Relaxed structures from a DFT study of an O vacancy near the interface of orthorhombic Hf0.5Zr0.5O2(100) on amorphous SiO2

They can include metastable forms and reference structures, such as a clean host or a free molecule. Learned potentials proposed many of the starting structures, and made any amorphous part.

A periodic cell (Hf25O173Si37Zr25, charge +2), relaxed in HSE06:
260
Lattice="11.3069 0 0 0.0483 11.343 0 0 0 25.8547" pbc="T T T"
O 2.889 6.04 0.002
O 9.715 8.002 0.074
O 11.25 10.218 0.104
O 6.767 1.094 0.174
O 0.425 6.847 0.233
O 4.984 7.664 0.201
O 9.341 1.919 0.29
O 7.295 8.878 0.254
O 4.904 4.162 0.376
O 2.494 10.974 0.434
Zr 2.399 1.847 1.002
Zr 9.143 4.169 0.963
Hf 1.153 5.072 1.027
Hf 3.607 9.362 1.123
Zr 4.632 5.87 1.257
Zr 11.313 8.565 1.287
Zr 6.846 10.721 1.299
Hf 5.91 2.816 1.36
Hf 8.21 7.415 1.419
Hf 10.455 0.606 1.458
O 4.24 1.65 1.79
O 8.794 10.775 1.764
O 10.942 3.788 1.851
O 6.572 6.221 1.865
O 1.91 8.485 1.871
O 7.673 3.351 2.428
O 5.315 10.103 2.406
O 0.927 1.093 2.462
O 2.006 3.384 2.487
O 3.073 5.581 2.51
O 8.874 5.631 2.589
O 9.871 7.948 2.599
O 6.468 1.043 2.746
O 4.182 7.892 2.664
O 11.02 10.241 2.722
O 0.658 6.26 2.881
O 5.257 4.111 2.97
O 7.475 8.725 2.959
O 3.027 10.752 3.038
O 9.792 1.671 3.093
Zr 4.601 0.531 3.641
Zr 0.239 2.86 3.634
Zr 2.433 7.354 3.623
Zr 7.047 5.133 3.652
Zr 9.261 9.707 3.757
Hf 7.945 1.834 4.028
Hf 3.413 4.091 3.987
Hf 10.282 6.325 4.042
Hf 5.659 8.602 3.982
Hf 1.262 10.892 4.002
O 3.523 2.018 4.47
O 10.358 4.274 4.53
O 5.843 6.554 4.483
O 1.266 8.807 4.497
O 8.111 11.132 4.54
O 0.514 1.29 5.03
O 5.076 10.356 5.033
O 7.296 3.575 5.051
O 2.773 5.819 5.051
O 9.573 8.105 5.08
O 1.683 3.56 5.238
O 8.474 5.836 5.228
O 6.193 1.307 5.34
O 3.95 8.088 5.268
O 10.729 10.382 5.287
O 9.184 2.045 5.747
O 4.689 4.275 5.696
O 0.214 6.551 5.698
O 6.983 8.839 5.67
O 2.495 11.108 5.713
Zr 2.31 1.811 6.292
Zr 9.102 4.09 6.309
Zr 4.58 6.342 6.279
Zr 0.08 8.636 6.286
Zr 6.856 10.904 6.3
Hf 10.361 0.64 6.62
Hf 8.116 7.435 6.61
Hf 3.653 9.685 6.624
Hf 5.843 2.893 6.664
Hf 1.353 5.137 6.652
O 6.423 6.25 7.119
O 1.922 8.588 7.141
O 4.13 1.765 7.204
O 10.939 4.002 7.184
O 8.677 10.851 7.191
O 0.825 1.141 7.592
O 7.617 3.443 7.714
O 3.129 5.677 7.653
O 9.897 7.959 7.652
O 5.41 10.241 7.659
O 11.032 10.223 7.833
O 1.983 3.403 7.947
O 8.772 5.694 7.854
O 4.269 7.989 7.877
O 6.517 1.165 7.983
O 0.752 6.282 8.333
O 7.521 8.577 8.334
O 9.773 1.773 8.419
O 5.236 3.983 8.416
O 3.074 10.836 8.372
Zr 6.941 5.223 8.92
Zr 2.502 7.421 8.877
Zr 9.229 9.734 8.891
Zr 4.746 0.634 8.967
Zr 0.183 2.878 8.954
Hf 1.226 10.815 9.146
Hf 10.212 6.419 9.193
Hf 7.932 1.923 9.348
Hf 5.704 8.703 9.298
Hf 3.427 4.023 9.357
O 5.703 6.613 9.694
O 1.226 8.762 9.664
O 10.347 4.359 9.866
O 3.548 1.966 10.018
O 8.315 11.277 9.988
O 0.648 1.208 10.101
O 2.735 5.812 10.243
O 9.608 8.154 10.248
O 5.168 10.465 10.257
O 7.311 3.7 10.404
O 8.422 5.967 10.413
O 10.725 10.369 10.366
O 6.204 1.446 10.633
O 1.604 3.523 10.645
O 3.889 8.199 10.566
O 0.027 6.556 11.022
O 7.025 8.952 10.96
O 9.163 2.205 11.138
O 4.671 4.304 11.051
O 2.27 10.835 11.116
Zr 4.458 6.398 11.446
Zr 0.144 8.663 11.443
Zr 2.171 1.532 11.518
Zr 9.045 4.262 11.499
Hf 9.968 0.4 11.657
Zr 6.744 10.955 11.69
Hf 8.243 7.556 11.848
Hf 1.206 5.227 11.853
Hf 5.896 3.025 12.091
O 6.391 6.386 12.157
O 1.815 8.268 12.339
Hf 3.362 9.507 12.309
O 0.255 1.452 12.607
O 10.828 3.944 12.609
O 8.459 11.105 12.61
O 2.988 5.782 12.81
O 9.917 8.171 12.912
O 10.985 10.33 12.947
O 3.445 0.941 12.986
O 8.776 5.796 12.997
O 6.069 1.253 13.137
O 5.176 10.373 13.098
O 7.434 3.799 13.211
O 4.613 7.725 13.186
O 1.877 3.233 13.284
Si 0.275 2.808 13.456
O 4.511 3.367 13.568
Si 6.107 7.24 13.571
O 7.301 8.276 13.556
Si 4.784 0.485 13.787
O 0.793 5.821 13.78
Si 10.37 9.281 14.016
Si 7.784 5.141 14.117
O 2.756 9.85 14.223
Si 2.278 6.075 14.301
Si 3.15 3.465 14.378
O 6.478 6.013 14.614
O 0.329 8.775 14.883
O 11.158 2.503 14.954
O 2.888 4.845 15.165
O 2.548 7.384 15.178
Si 1.928 8.872 15.164
O 9.264 9.628 15.159
O 4.757 0.656 15.423
O 2.832 2.321 15.496
O 8.659 4.92 15.465
Si 11.094 1.672 16.32
O 0.432 0.2 16.359
Si 4.089 1.812 16.361
O 9.496 7.295 16.375
O 5.026 3.146 16.512
Si 9.231 8.876 16.591
O 9.518 1.513 16.663
Si 9.377 5.715 16.67
O 1.867 9.369 16.751
O 10.765 4.932 17.019
Si 0.602 10.203 17.248
O 7.465 3.075 17.268
O 7.822 9.146 17.393
O 0.505 2.549 17.488
O 10.48 9.479 17.484
Si 6.01 3.616 17.69
Si 8.634 2.165 17.839
O 3.669 1.417 17.899
Si 10.999 3.792 18.141
O 6.09 5.196 18.061
O 8.639 5.579 18.092
O 7.965 0.97 18.696
O 9.653 3.076 18.731
Si 7.124 8.922 18.845
O 1.022 10.639 18.842
Si 7.317 5.819 18.948
O 5.538 2.843 19.032
O 5.522 9.158 19.16
Si 4.261 1.917 19.339
O 7.289 7.391 19.256
O 0.541 4.372 19.37
O 1.448 6.907 19.618
O 7.864 9.936 19.886
O 9.98 0.001 19.975
Si 8.34 0.1 19.977
Si 0.25 11.292 20.03
O 4.754 0.624 20.154
O 3.281 2.704 20.396
O 7.417 5.075 20.365
Si 1.116 5.441 20.37
O 3.166 8.861 20.408
Si 1.866 8.04 20.628
Si 4.839 8.908 20.61
O 2.549 5.096 20.969
O 5.039 4.421 21.248
O 0.923 0.406 21.301
O 7.972 0.856 21.315
O 5.237 7.536 21.334
Si 3.544 3.926 21.472
O 0.113 5.785 21.582
Si 4.719 0.259 21.732
Si 6.571 4.657 21.67
O 5.148 10.04 21.701
O 0.842 8.258 21.812
O 7.236 3.295 22.203
O 3.255 0.435 22.323
Si 7.25 1.718 22.466
O 5.741 1.154 22.583
Si 1.738 0.679 22.722
O 6.545 5.833 22.781
Si 0.354 6.872 22.768
Si 5.529 7.09 22.89
O 3.32 3.708 23.056
O 1.378 2.165 23.191
O 1.673 6.634 23.602
O 4.129 6.764 23.586
O 10.369 6.91 23.685
O 6.221 8.284 23.742
O 8.113 1.467 23.798
O 1.29 10.898 23.75
Si 2.489 2.894 24.203
Si 2.885 7.094 24.619
O 3.274 1.735 24.963
O 2.769 8.601 25.146
Si 7.957 1.945 25.319
Si 10.215 6.495 25.299
Si 5.914 8.717 25.263
Si 1.175 11.075 25.352
O 10.713 4.873 25.535
O 1.87 3.611 25.551
O 7.465 3.443 25.657
O 5.249 10.139 25.653
O 0.591 1.204 25.799
O 8.658 5.933 25.821

A periodic cell (Hf25O173Si37Zr25, charge +2), relaxed in HSE06:
260
Lattice="11.3069 0 0 0.0483 11.343 0 0 0 25.8547" pbc="T T T"
O 6.763 1.096 0.148
O 2.922 6.027 0.103
O 9.714 8.02 0.056
O 11.247 10.252 0.084
O 9.338 1.903 0.241
O 4.97 7.654 0.207
O 0.402 6.84 0.291
O 7.288 8.876 0.275
O 4.915 4.164 0.388
O 2.513 10.98 0.378
Zr 2.416 1.879 0.955
Zr 9.136 4.167 0.959
Hf 1.127 5.058 1.031
Hf 3.595 9.345 1.107
Zr 4.656 5.861 1.306
Zr 11.317 8.601 1.261
Zr 6.852 10.734 1.287
Hf 10.461 0.625 1.446
Hf 5.921 2.814 1.358
Hf 8.232 7.422 1.43
O 4.246 1.638 1.754
O 10.934 3.761 1.845
O 8.799 10.78 1.756
O 6.596 6.233 1.881
O 1.9 8.486 1.885
O 0.948 1.105 2.442
O 7.69 3.349 2.425
O 5.332 10.098 2.396
O 2.025 3.405 2.453
O 3.137 5.591 2.594
O 8.895 5.631 2.592
O 9.908 7.948 2.593
O 6.474 1.046 2.74
O 4.183 7.91 2.666
O 11.029 10.257 2.709
O 0.693 6.208 2.917
O 5.283 4.099 2.976
O 7.501 8.715 2.978
O 3.033 10.743 3.013
O 9.801 1.667 3.089
Zr 4.602 0.519 3.621
Zr 0.261 2.859 3.625
Zr 2.446 7.349 3.637
Zr 7.07 5.133 3.661
Zr 9.278 9.707 3.755
Hf 7.956 1.831 4.029
Hf 3.434 4.093 4.009
Hf 10.305 6.319 4.044
Hf 5.673 8.601 3.979
Hf 1.273 10.894 3.989
O 3.534 2.009 4.454
O 10.37 4.265 4.53
O 5.853 6.55 4.485
O 1.274 8.81 4.502
O 8.125 11.128 4.538
O 0.529 1.289 5.016
O 5.089 10.358 5.024
O 7.314 3.573 5.053
O 2.781 5.824 5.093
O 9.587 8.106 5.079
O 1.7 3.557 5.232
O 8.492 5.835 5.233
O 6.216 1.306 5.344
O 3.967 8.088 5.27
O 10.743 10.384 5.285
O 9.198 2.041 5.746
O 4.706 4.272 5.702
O 0.221 6.549 5.711
O 6.991 8.836 5.678
O 2.512 11.105 5.7
Zr 2.325 1.805 6.286
Zr 9.121 4.087 6.311
Zr 4.595 6.345 6.289
Zr 0.094 8.636 6.286
Zr 6.871 10.9 6.3
Hf 10.373 0.638 6.618
Hf 8.133 7.434 6.613
Hf 3.667 9.686 6.622
Hf 5.864 2.888 6.668
Hf 1.373 5.137 6.659
O 6.441 6.249 7.124
O 1.938 8.588 7.144
O 4.147 1.761 7.198
O 10.956 3.998 7.183
O 8.69 10.849 7.194
O 0.839 1.138 7.58
O 7.638 3.439 7.718
O 3.153 5.67 7.674
O 9.912 7.959 7.657
O 5.424 10.241 7.659
O 11.045 10.222 7.836
O 2.001 3.4 7.943
O 8.787 5.694 7.86
O 4.286 7.988 7.88
O 6.533 1.164 7.992
O 0.772 6.279 8.339
O 7.539 8.579 8.339
O 9.788 1.768 8.423
O 5.258 3.979 8.419
O 3.089 10.838 8.367
Zr 6.96 5.218 8.923
Zr 2.519 7.421 8.883
Zr 9.247 9.733 8.896
Zr 4.761 0.633 8.967
Zr 0.199 2.878 8.952
Hf 1.242 10.811 9.145
Hf 10.229 6.417 9.197
Hf 5.723 8.701 9.303
Hf 7.95 1.919 9.357
Hf 3.443 4.028 9.354
O 5.728 6.613 9.7
O 1.241 8.762 9.668
O 10.359 4.355 9.866
O 3.568 1.967 10.011
O 8.336 11.274 10.003
O 0.678 1.209 10.087
O 2.754 5.814 10.25
O 9.622 8.155 10.253
O 5.181 10.463 10.262
O 7.328 3.697 10.411
O 8.442 5.964 10.424
O 10.745 10.37 10.378
O 6.222 1.443 10.647
O 1.622 3.525 10.637
O 3.91 8.194 10.567
O 0.046 6.557 11.02
O 7.037 8.948 10.971
O 9.18 2.201 11.148
O 4.69 4.301 11.051
O 2.295 10.836 11.113
Zr 2.192 1.533 11.508
Zr 9.06 4.26 11.507
Zr 4.483 6.394 11.45
Zr 0.159 8.66 11.45
Hf 9.969 0.389 11.672
Zr 6.75 10.954 11.704
Hf 1.228 5.229 11.85
Hf 8.26 7.549 11.856
Hf 5.916 3.028 12.102
O 6.415 6.364 12.17
O 1.836 8.27 12.335
Hf 3.385 9.506 12.299
O 0.274 1.446 12.592
O 10.846 3.949 12.598
O 8.459 11.108 12.629
O 3.008 5.781 12.81
O 9.941 8.149 12.915
O 3.458 0.96 12.988
O 8.803 5.786 13.021
O 10.976 10.319 12.973
O 5.184 10.385 13.112
O 6.078 1.26 13.155
O 7.459 3.79 13.231
O 4.643 7.717 13.188
O 1.883 3.244 13.271
Si 0.286 2.803 13.436
O 4.523 3.381 13.568
Si 6.133 7.223 13.582
O 7.321 8.266 13.56
Si 4.787 0.499 13.8
O 0.811 5.835 13.775
Si 10.391 9.244 14.037
Si 7.82 5.127 14.146
O 2.776 9.856 14.207
Si 2.296 6.085 14.297
Si 3.154 3.479 14.363
O 6.514 6.005 14.635
O 11.135 2.494 14.924
O 0.366 8.741 14.881
O 2.894 4.852 15.163
O 2.592 7.389 15.17
Si 1.964 8.874 15.156
O 9.287 9.526 15.198
O 4.749 0.688 15.44
O 2.815 2.336 15.474
O 8.681 4.888 15.509
O 0.368 0.109 16.21
Si 11.035 1.578 16.232
Si 4.063 1.852 16.359
O 4.992 3.195 16.514
O 9.564 7.209 16.472
O 9.451 1.438 16.553
Si 9.293 8.798 16.643
Si 9.42 5.63 16.74
O 1.916 9.387 16.734
O 10.79 4.801 17.092
Si 0.63 10.199 17.212
O 7.408 2.982 17.252
O 0.453 2.375 17.455
O 7.893 9.072 17.457
O 10.542 9.43 17.505
Si 6 3.628 17.684
Si 8.567 2.026 17.763
O 3.607 1.51 17.899
Si 10.948 3.587 18.144
O 6.159 5.2 18.062
O 8.703 5.459 18.177
O 7.938 0.805 18.609
O 9.584 2.894 18.695
O 1.04 10.787 18.741
Si 7.161 8.837 18.889
O 5.488 2.921 19.048
Si 7.374 5.754 19.01
O 5.541 8.996 19.1
Si 4.171 2.047 19.334
O 7.41 7.322 19.33
O 0.451 4.005 19.486
O 0.929 6.68 19.545
Si 8.328 0.039 19.958
O 7.786 9.895 19.963
O 10.009 11.202 19.959
Si 0.236 11.264 19.983
O 3.233 8.129 20.087
O 4.632 0.765 20.169
O 3.173 2.955 20.305
O 7.392 4.986 20.427
Si 0.759 5.265 20.355
Si 4.748 8.666 20.478
Si 2.038 7.253 20.595
O 2.419 5.439 20.867
O 8.006 0.932 21.228
O 4.904 4.686 21.185
O 0.879 0.42 21.26
Si 3.437 4.142 21.405
O 5.403 7.502 21.362
O 4.621 9.917 21.466
Si 4.571 0.164 21.662
Si 6.449 4.63 21.686
O 11.324 5.42 21.761
O 1.171 7.757 21.853
O 6.809 3.143 22.167
O 3.201 0.608 22.328
Si 7.144 1.593 22.42
O 5.794 0.717 22.545
Si 1.661 0.726 22.69
Si 0.437 6.607 22.85
O 3.125 3.847 22.947
O 6.503 5.74 22.865
Si 5.542 7.055 22.926
O 1.273 2.204 23.173
O 4.088 6.772 23.554
O 8.056 1.503 23.742
O 10.428 6.883 23.701
O 1.261 10.926 23.719
O 1.657 6.277 23.807
O 6.232 8.251 23.77
Si 2.399 2.957 24.144
Si 2.87 7.009 24.661
O 3.257 1.831 24.881
O 2.704 8.53 25.145
Si 7.946 1.95 25.279
Si 10.216 6.501 25.31
Si 5.912 8.704 25.282
Si 1.176 11.097 25.324
O 1.825 3.647 25.518
O 10.705 4.872 25.546
O 7.467 3.446 25.648
O 5.236 10.125 25.644
O 0.609 1.228 25.784
O 8.659 5.943 25.829

A periodic cell (Hf25O173Si37Zr25, charge +1, net moment 1 μB), relaxed in HSE06:
260
Lattice="11.3069 0 0 0.0483 11.343 0 0 0 25.8547" pbc="T T T"
O 2.872 6.032 0.07
O 9.696 7.996 0.056
O 11.24 10.228 0.106
O 6.749 1.089 0.174
O 4.976 7.665 0.228
O 9.32 1.916 0.301
O 0.387 6.827 0.254
O 7.282 8.872 0.253
O 4.888 4.158 0.395
O 2.494 10.98 0.42
Zr 2.401 1.866 0.967
Zr 9.117 4.157 0.968
Hf 1.109 5.039 0.992
Hf 3.592 9.346 1.102
Zr 4.627 5.867 1.276
Zr 11.3 8.567 1.265
Zr 6.836 10.714 1.287
Hf 5.9 2.808 1.362
Hf 8.204 7.412 1.413
Hf 10.453 0.607 1.453
O 4.229 1.642 1.787
O 8.786 10.77 1.759
O 10.916 3.763 1.856
O 6.569 6.216 1.874
O 1.888 8.486 1.879
O 7.668 3.346 2.433
O 5.31 10.105 2.401
O 0.923 1.099 2.463
O 2.003 3.405 2.458
O 3.122 5.593 2.579
O 8.869 5.628 2.592
O 9.87 7.944 2.588
O 6.463 1.041 2.745
O 4.166 7.911 2.665
O 11.014 10.241 2.717
O 0.666 6.233 2.896
O 5.264 4.086 2.988
O 7.47 8.72 2.959
O 3.017 10.749 3.043
O 9.786 1.657 3.101
Zr 4.588 0.53 3.627
Zr 0.24 2.859 3.624
Zr 2.424 7.352 3.621
Zr 7.041 5.132 3.655
Zr 9.254 9.708 3.744
Hf 7.938 1.831 4.023
Hf 3.412 4.095 3.998
Hf 10.283 6.32 4.032
Hf 5.649 8.606 3.973
Hf 1.252 10.895 3.993
O 3.509 2.014 4.465
O 10.348 4.269 4.528
O 5.832 6.555 4.481
O 1.254 8.809 4.501
O 8.102 11.127 4.535
O 0.506 1.294 5.03
O 5.067 10.359 5.028
O 7.292 3.574 5.055
O 2.758 5.826 5.081
O 9.567 8.107 5.07
O 1.676 3.563 5.229
O 8.468 5.837 5.225
O 6.188 1.308 5.337
O 3.944 8.092 5.265
O 10.717 10.386 5.282
O 9.174 2.044 5.749
O 4.682 4.278 5.699
O 0.197 6.55 5.703
O 6.973 8.84 5.666
O 2.481 11.109 5.713
Zr 2.303 1.814 6.285
Zr 9.1 4.092 6.302
Zr 4.572 6.35 6.279
Zr 0.071 8.64 6.277
Zr 6.851 10.905 6.291
Hf 10.357 0.644 6.614
Hf 1.352 5.143 6.649
Hf 8.112 7.438 6.599
Hf 3.645 9.691 6.614
Hf 5.844 2.895 6.659
O 6.418 6.254 7.113
O 1.916 8.588 7.135
O 4.126 1.766 7.193
O 10.937 4.003 7.176
O 8.671 10.855 7.183
O 0.82 1.145 7.59
O 9.889 7.965 7.644
O 5.401 10.247 7.649
O 7.616 3.447 7.713
O 3.13 5.678 7.666
O 8.765 5.701 7.846
O 11.026 10.229 7.828
O 1.98 3.407 7.933
O 4.264 7.994 7.867
O 6.514 1.173 7.977
O 0.75 6.286 8.331
O 7.516 8.586 8.322
O 9.769 1.776 8.416
O 5.236 3.984 8.41
O 3.067 10.838 8.367
Zr 0.177 2.889 8.948
Zr 6.937 5.227 8.912
Zr 2.495 7.436 8.872
Zr 9.221 9.744 8.884
Zr 4.74 0.644 8.957
Hf 1.218 10.826 9.142
Hf 10.205 6.426 9.182
Hf 7.929 1.933 9.344
Hf 3.421 4.038 9.344
Hf 5.7 8.712 9.285
O 5.702 6.622 9.682
O 1.213 8.774 9.655
O 10.327 4.365 9.842
O 3.541 1.976 9.997
O 8.305 11.287 9.975
O 0.641 1.219 10.097
O 2.731 5.827 10.239
O 9.599 8.163 10.233
O 5.168 10.474 10.239
O 7.307 3.711 10.401
O 8.416 5.976 10.406
O 10.716 10.383 10.361
O 3.886 8.206 10.546
O 6.198 1.456 10.626
O 1.601 3.542 10.622
O 7.021 8.963 10.943
O 4.667 4.312 11.037
O 11.317 6.564 11.01
O 9.159 2.22 11.137
O 2.268 10.848 11.111
Zr 4.456 6.407 11.434
Zr 0.125 8.672 11.438
Zr 2.175 1.548 11.506
Zr 9.043 4.278 11.497
Hf 9.974 0.418 11.658
Zr 6.738 10.967 11.678
Hf 1.218 5.257 11.838
Hf 8.23 7.565 11.835
Hf 5.901 3.039 12.089
O 6.384 6.395 12.145
O 1.805 8.255 12.302
Hf 3.346 9.503 12.299
O 0.267 1.48 12.599
O 10.852 3.976 12.553
O 8.452 11.127 12.594
O 2.995 5.809 12.806
O 9.89 8.191 12.888
O 10.964 10.342 12.942
O 3.453 0.984 12.97
O 8.77 5.809 13
O 6.065 1.262 13.133
O 5.158 10.386 13.069
O 7.44 3.812 13.207
O 4.607 7.743 13.168
O 1.908 3.264 13.253
Si 0.3 2.854 13.42
O 7.285 8.294 13.535
O 4.542 3.418 13.56
Si 6.098 7.252 13.559
Si 4.776 0.491 13.774
O 0.797 5.835 13.765
Si 10.333 9.293 14.01
Si 7.779 5.154 14.126
O 2.713 9.86 14.183
Si 2.276 6.105 14.297
Si 3.176 3.503 14.363
O 6.464 6.029 14.6
O 0.297 8.754 14.839
O 11.174 2.617 14.912
O 9.214 9.63 15.136
O 2.901 4.879 15.154
O 2.53 7.419 15.17
Si 1.885 8.902 15.155
O 4.732 0.614 15.407
O 2.892 2.362 15.479
O 8.625 4.94 15.488
O 0.447 0.284 16.212
Si 11.173 1.783 16.281
Si 4.114 1.792 16.359
O 9.443 7.334 16.402
O 5.168 3.027 16.529
Si 9.188 8.925 16.6
O 9.611 1.65 16.657
Si 9.367 5.746 16.685
O 1.809 9.446 16.709
O 10.781 5.007 16.977
Si 0.568 10.341 17.194
O 0.634 2.682 17.389
O 7.781 9.183 17.416
O 10.451 9.582 17.418
O 7.537 2.908 17.559
Si 6.063 3.485 17.788
O 3.616 1.42 17.871
Si 8.855 2.136 17.989
Si 11.134 3.895 18.107
O 6.111 5.082 18.071
O 8.642 5.562 18.105
O 0.939 10.91 18.697
O 8.527 0.804 18.826
O 9.849 3.148 18.783
Si 7.304 5.783 18.942
Si 7.045 8.911 18.857
O 5.477 2.751 19.097
O 7.211 7.359 19.189
O 5.44 9.118 19.177
Si 4.142 1.888 19.35
O 0.701 4.572 19.258
O 1.332 7.143 19.68
O 7.762 9.891 19.932
Si 8.636 11.219 20.125
O 4.55 0.563 20.154
Si 0.4 10.743 20.178
Si 1.203 5.625 20.326
O 3.189 2.742 20.374
O 7.404 5.077 20.377
O 10.151 10.673 20.387
O 3.101 8.929 20.526
Si 1.604 8.407 20.627
Si 4.751 8.891 20.64
O 2.663 5.238 20.861
O 1.075 0.29 21.25
O 5.055 4.309 21.292
O 8.158 0.79 21.358
Si 3.502 3.976 21.422
O 5.185 7.515 21.357
O 0.199 5.758 21.587
Si 4.716 0.23 21.729
Si 6.581 4.61 21.678
O 5.172 10.021 21.708
O 0.802 8.255 22.009
O 7.323 3.266 22.169
Si 7.339 1.679 22.415
O 3.332 0.444 22.482
O 5.822 1.139 22.451
Si 1.761 0.616 22.692
O 6.519 5.792 22.787
Si 0.375 6.828 22.797
Si 5.5 7.051 22.893
O 3.188 3.766 22.999
O 1.358 2.091 23.184
O 4.128 6.713 23.645
O 1.646 6.528 23.697
O 10.357 6.829 23.687
O 8.112 1.449 23.81
O 6.208 8.239 23.751
O 1.292 10.863 23.755
Si 2.437 2.897 24.152
Si 2.867 7.048 24.645
O 3.289 1.81 24.964
O 2.75 8.563 25.165
Si 7.941 1.938 25.315
Si 10.19 6.477 25.292
Si 5.902 8.7 25.259
Si 1.17 11.074 25.34
O 1.807 3.614 25.506
O 10.683 4.851 25.551
O 5.239 10.127 25.642
O 7.445 3.435 25.661
O 0.588 1.203 25.797
O 8.635 5.924 25.828
